Relaxed structures: Pnma MoO3(100) on R-3m Bi2Te2Se(0001)

6 cells of MoO3(100) on 5 of Bi2Te2Se(0001), with [001] along [10-10]; the film is strained by −2.7% and −4.4% in the plane and +4.6% along its normal. The learned potential PET-MAD placed the film on the substrate, for up to three pairs of terminations. DFT then relaxed up to 6 Å on each side of the interface, with the rest of the substrate held and the rest of the film rigid, and the same atoms of each slab alone.

The interface (30 Bi, 36 Mo, 108 O, 15 Se and 30 Te atoms), relaxed in r2SCAN+rVV10:
219
Lattice="0 7.4588 0 -10.7658 -3.7294 0 0 0 64.8" pbc="T T F"
Te -10.757 -3.725 6.823
Te -8.604 0.005 6.823
Te -4.298 0.005 6.823
Te -6.451 3.734 6.823
Te -2.145 3.734 6.823
Bi -8.606 -2.481 8.578
Bi -10.759 1.248 8.578
Bi -6.453 1.248 8.578
Bi -2.147 1.248 8.578
Bi -4.3 4.977 8.578
Se -10.761 -1.24 10.429
Se -6.455 -1.24 10.429
Se -8.608 2.49 10.429
Se -4.302 2.49 10.429
Se -2.148 6.219 10.429
Bi -8.613 0 12.265
Bi -4.306 0 12.265
Bi 0 0 12.265
Bi -6.46 3.729 12.265
Bi -2.153 3.729 12.265
Te -8.613 -2.486 14.024
Te -6.46 1.243 14.024
Te -2.153 1.243 14.024
Te -4.306 4.973 14.024
Te 0 4.973 14.024
Te -6.46 -1.243 17.128
Te -8.613 2.486 17.128
Te -4.306 2.486 17.128
Te 0 2.486 17.128
Te -2.153 6.216 17.128
Bi -8.613 0 18.887
Bi -4.306 0 18.887
Bi 0 0 18.887
Bi -6.46 3.729 18.887
Bi -2.153 3.729 18.887
Se -8.613 -2.486 20.734
Se -6.46 1.243 20.734
Se -2.153 1.243 20.734
Se -4.306 4.973 20.734
Se 0 4.973 20.734
Bi -6.46 -1.243 22.58
Bi -8.613 2.486 22.58
Bi -4.306 2.486 22.58
Bi 0 2.486 22.58
Bi -2.153 6.216 22.58
Te -8.613 0 24.339
Te -4.306 0 24.339
Te 0 0 24.339
Te -6.46 3.729 24.339
Te -2.153 3.729 24.339
Te -8.613 -2.486 27.443
Te -6.46 1.243 27.443
Te -2.153 1.243 27.443
Te -4.306 4.973 27.443
Te 0 4.972 27.443
Bi -6.46 -1.243 29.202
Bi -8.613 2.486 29.202
Bi -4.306 2.486 29.202
Bi 0 2.486 29.202
Bi -2.153 6.216 29.202
Se -8.613 -0.018 31.018
Se -4.307 -0.005 31.018
Se 0 0.002 31.028
Se -6.461 3.731 31.028
Se -2.154 3.723 31.018
Bi -8.614 -2.515 32.908
Bi -10.761 1.228 32.907
Bi -6.468 1.229 32.907
Bi -2.163 1.226 32.904
Bi -4.299 4.955 32.904
Te -6.445 -1.261 34.633
Te -4.329 2.475 34.636
Te -0.012 2.468 34.633
Te -2.129 6.204 34.636
Te -8.613 2.458 34.651
O -10.456 -3.396 37.195
O -3.234 0.729 37.199
O -10.42 0.766 37.205
O -6.841 0.755 37.207
O -6.808 4.075 37.196
O -3.266 4.481 37.198
Mo -10.451 -3.307 38.868
Mo -10.406 0.481 38.856
Mo -6.856 0.483 38.861
Mo -3.265 0.841 38.87
Mo -6.811 4.155 38.869
Mo -3.231 4.573 38.87
O -10.188 -1.281 38.951
O -7.074 -1.28 38.968
O -3.512 2.583 39.144
O -2.983 6.312 39.161
O -10.667 2.446 39.308
O -6.597 2.447 39.302
O -5.038 0.415 39.42
O -1.439 0.915 39.425
O -1.456 4.143 39.415
O -8.631 4.187 39.426
O -5.056 4.643 39.428
O -8.632 0.859 39.457
O -3.253 0.649 41.346
O -3.25 4.39 41.345
O -10.431 -3.07 41.361
O -10.431 0.593 41.36
O -6.84 0.608 41.361
O -6.838 4.374 41.363
O -8.63 -1.155 41.637
O -5.036 -1.147 41.708
O -8.643 2.578 41.693
O -5.046 2.577 41.655
O -1.479 2.583 41.708
O -1.448 6.307 41.656
Mo -8.634 -2.903 41.981
Mo -8.635 0.824 41.979
Mo -5.046 0.822 41.982
Mo -1.459 0.828 41.982
Mo -5.044 4.556 41.982
Mo -1.455 4.552 41.982
O -8.632 -2.977 43.646
O -8.632 0.753 43.646
O -5.044 0.753 43.646
O -1.455 0.753 43.646
O -5.044 4.482 43.646
O -1.455 4.482 43.646
O -10.425 -1.114 44.315
O -6.837 -1.114 44.315
O -3.248 -1.114 44.315
O -10.425 2.615 44.315
O -6.837 2.615 44.315
O -3.248 2.615 44.315
Mo -10.427 -1.045 45.988
Mo -6.838 -1.045 45.988
Mo -3.249 -1.045 45.988
Mo -10.427 2.684 45.988
Mo -6.838 2.684 45.988
Mo -3.249 2.684 45.988
O -10.423 -3.031 46.299
O -10.423 0.699 46.299
O -6.835 0.699 46.299
O -3.246 0.699 46.299
O -6.835 4.428 46.299
O -3.246 4.428 46.299
O -8.633 -1.262 46.587
O -5.044 -1.262 46.587
O -8.633 2.467 46.587
O -5.044 2.467 46.587
O -1.456 2.467 46.587
O -1.456 6.196 46.587
O -10.433 -1.231 48.489
O -6.844 -1.231 48.489
O -10.433 2.499 48.489
O -6.844 2.499 48.489
O -3.256 2.499 48.489
O -3.256 6.228 48.489
O -8.643 0.538 48.776
O -5.054 0.538 48.776
O -1.466 0.538 48.776
O -8.643 4.268 48.776
O -5.054 4.268 48.776
O -1.466 4.268 48.776
Mo -8.638 -1.448 49.089
Mo -5.049 -1.448 49.089
Mo -8.638 2.281 49.089
Mo -5.049 2.281 49.089
Mo -1.461 2.281 49.089
Mo -1.461 6.011 49.089
O -8.64 -1.374 50.755
O -5.052 -1.374 50.755
O -8.64 2.356 50.755
O -5.052 2.356 50.755
O -1.463 2.356 50.755
O -1.463 6.085 50.755
O -10.429 -3.242 51.439
O -10.429 0.488 51.439
O -6.84 0.487 51.439
O -3.252 0.487 51.439
O -6.84 4.217 51.439
O -3.252 4.217 51.439
Mo -10.431 -3.307 53.106
Mo -10.431 0.423 53.106
Mo -6.842 0.423 53.106
Mo -3.253 0.423 53.106
Mo -6.842 4.152 53.106
Mo -3.253 4.152 53.106
O -10.432 -1.318 53.437
O -6.844 -1.318 53.437
O -10.432 2.411 53.437
O -6.844 2.411 53.437
O -3.255 2.411 53.437
O -3.255 6.141 53.437
O -8.637 0.629 53.706
O -5.048 0.629 53.706
O -1.46 0.629 53.706
O -8.637 4.358 53.706
O -5.048 4.358 53.706
O -1.46 4.358 53.706
O -10.432 -3.158 55.73
O -10.432 0.571 55.73
O -6.844 0.571 55.73
O -3.255 0.571 55.73
O -6.844 4.3 55.73
O -3.255 4.3 55.73
O -8.634 -1.202 55.99
O -5.046 -1.202 55.99
O -8.634 2.527 55.99
O -5.046 2.527 55.99
O -1.457 2.527 55.99
O -1.457 6.257 55.99
Mo -8.642 -2.944 56.324
Mo -8.642 0.785 56.324
Mo -5.054 0.785 56.324
Mo -1.465 0.785 56.324
Mo -5.054 4.515 56.324
Mo -1.465 4.515 56.324
O -8.644 0.722 57.986
O -5.055 0.723 57.986
O -1.467 0.723 57.986
O -8.644 4.452 57.986
O -5.055 4.452 57.986
O -1.467 4.452 57.986

The strained slab of Pnma MoO3(100) alone (36 Mo and 108 O atoms), relaxed in r2SCAN+rVV10:
144
Lattice="0 7.4588 0 -10.7658 -3.7294 0 0 0 34.56" pbc="T T F"
O -6.88 0.398 6.944
O -10.459 0.69 6.931
O -3.293 0.94 6.922
O -6.877 4.42 6.939
O -3.285 4.372 6.939
O -10.471 -3.326 6.951
Mo -10.474 -3.291 8.613
Mo -6.879 0.438 8.607
Mo -10.425 0.477 8.582
Mo -3.294 0.904 8.585
Mo -6.838 4.204 8.588
Mo -3.249 4.596 8.587
O -10.201 -1.272 8.744
O -6.609 2.452 8.74
O -3.022 6.351 8.732
O -7.067 -1.27 9.03
O -10.658 2.454 9.028
O -3.482 2.615 9.014
O -5.048 0.466 9.178
O -8.65 0.897 9.175
O -1.467 0.903 9.181
O -8.643 4.194 9.191
O -1.473 4.2 9.181
O -5.067 4.633 9.183
O -10.446 -2.861 11.116
O -10.44 0.405 11.13
O -3.264 0.43 11.135
O -6.859 0.869 11.111
O -6.851 4.133 11.134
O -3.267 4.63 11.109
O -8.431 -1.148 11.404
O -8.908 2.588 11.45
O -4.841 2.583 11.403
O -1.252 6.312 11.406
O -5.322 -1.14 11.452
O -1.733 2.593 11.45
Mo -8.62 -2.883 11.712
Mo -5.035 0.846 11.714
Mo -8.662 0.857 11.714
Mo -1.484 0.858 11.714
Mo -5.072 4.586 11.713
Mo -1.442 4.575 11.713
O -8.63 -2.968 13.379
O -8.63 0.761 13.379
O -5.041 0.761 13.379
O -1.453 0.761 13.379
O -5.041 4.491 13.379
O -1.453 4.491 13.379
O -10.423 -1.106 14.048
O -6.834 -1.106 14.048
O -3.246 -1.106 14.048
O -10.423 2.624 14.048
O -6.834 2.624 14.048
O -3.246 2.624 14.048
Mo -10.424 -1.037 15.721
Mo -6.836 -1.037 15.721
Mo -3.247 -1.037 15.721
Mo -10.424 2.692 15.721
Mo -6.836 2.692 15.721
Mo -3.247 2.692 15.721
O -10.421 -3.022 16.032
O -10.421 0.707 16.032
O -6.832 0.707 16.032
O -3.244 0.707 16.032
O -6.832 4.437 16.032
O -3.244 4.437 16.032
O -8.63 -1.254 16.32
O -5.042 -1.254 16.32
O -8.63 2.475 16.32
O -5.042 2.475 16.32
O -1.453 2.475 16.32
O -1.453 6.205 16.32
O -10.431 -1.222 18.222
O -6.842 -1.222 18.222
O -10.431 2.507 18.222
O -6.842 2.507 18.222
O -3.253 2.507 18.222
O -3.253 6.236 18.222
O -8.641 0.547 18.509
O -5.052 0.547 18.509
O -1.464 0.547 18.509
O -8.641 4.276 18.509
O -5.052 4.276 18.509
O -1.464 4.276 18.509
Mo -8.635 -1.44 18.822
Mo -5.047 -1.44 18.822
Mo -8.635 2.29 18.822
Mo -5.047 2.29 18.822
Mo -1.458 2.29 18.822
Mo -1.458 6.019 18.822
O -8.638 -1.365 20.487
O -5.05 -1.365 20.487
O -8.638 2.364 20.487
O -5.05 2.364 20.487
O -1.461 2.364 20.487
O -1.461 6.093 20.487
O -10.427 -3.233 21.171
O -10.427 0.496 21.171
O -6.838 0.496 21.171
O -3.249 0.496 21.171
O -6.838 4.225 21.171
O -3.249 4.225 21.171
Mo -10.428 -3.298 22.839
Mo -10.428 0.431 22.839
Mo -6.84 0.431 22.839
Mo -3.251 0.431 22.839
Mo -6.84 4.16 22.839
Mo -3.251 4.16 22.839
O -10.43 -1.31 23.17
O -6.841 -1.31 23.17
O -10.43 2.42 23.17
O -6.841 2.42 23.17
O -3.253 2.42 23.17
O -3.253 6.149 23.17
O -8.634 0.637 23.438
O -5.046 0.637 23.438
O -1.457 0.637 23.438
O -8.634 4.367 23.438
O -5.046 4.367 23.438
O -1.457 4.367 23.438
O -10.43 -3.15 25.463
O -10.43 0.579 25.463
O -6.841 0.579 25.463
O -3.253 0.579 25.463
O -6.841 4.309 25.463
O -3.253 4.309 25.463
O -8.632 -1.194 25.722
O -5.043 -1.194 25.722
O -8.632 2.536 25.722
O -5.043 2.536 25.722
O -1.455 2.536 25.722
O -1.455 6.265 25.722
Mo -8.64 -2.936 26.056
Mo -8.64 0.794 26.056
Mo -5.051 0.794 26.056
Mo -1.463 0.794 26.056
Mo -5.051 4.523 26.056
Mo -1.463 4.523 26.056
O -8.642 0.731 27.719
O -5.053 0.731 27.719
O -1.464 0.731 27.719
O -8.642 4.46 27.719
O -5.053 4.46 27.719
O -1.464 4.46 27.719
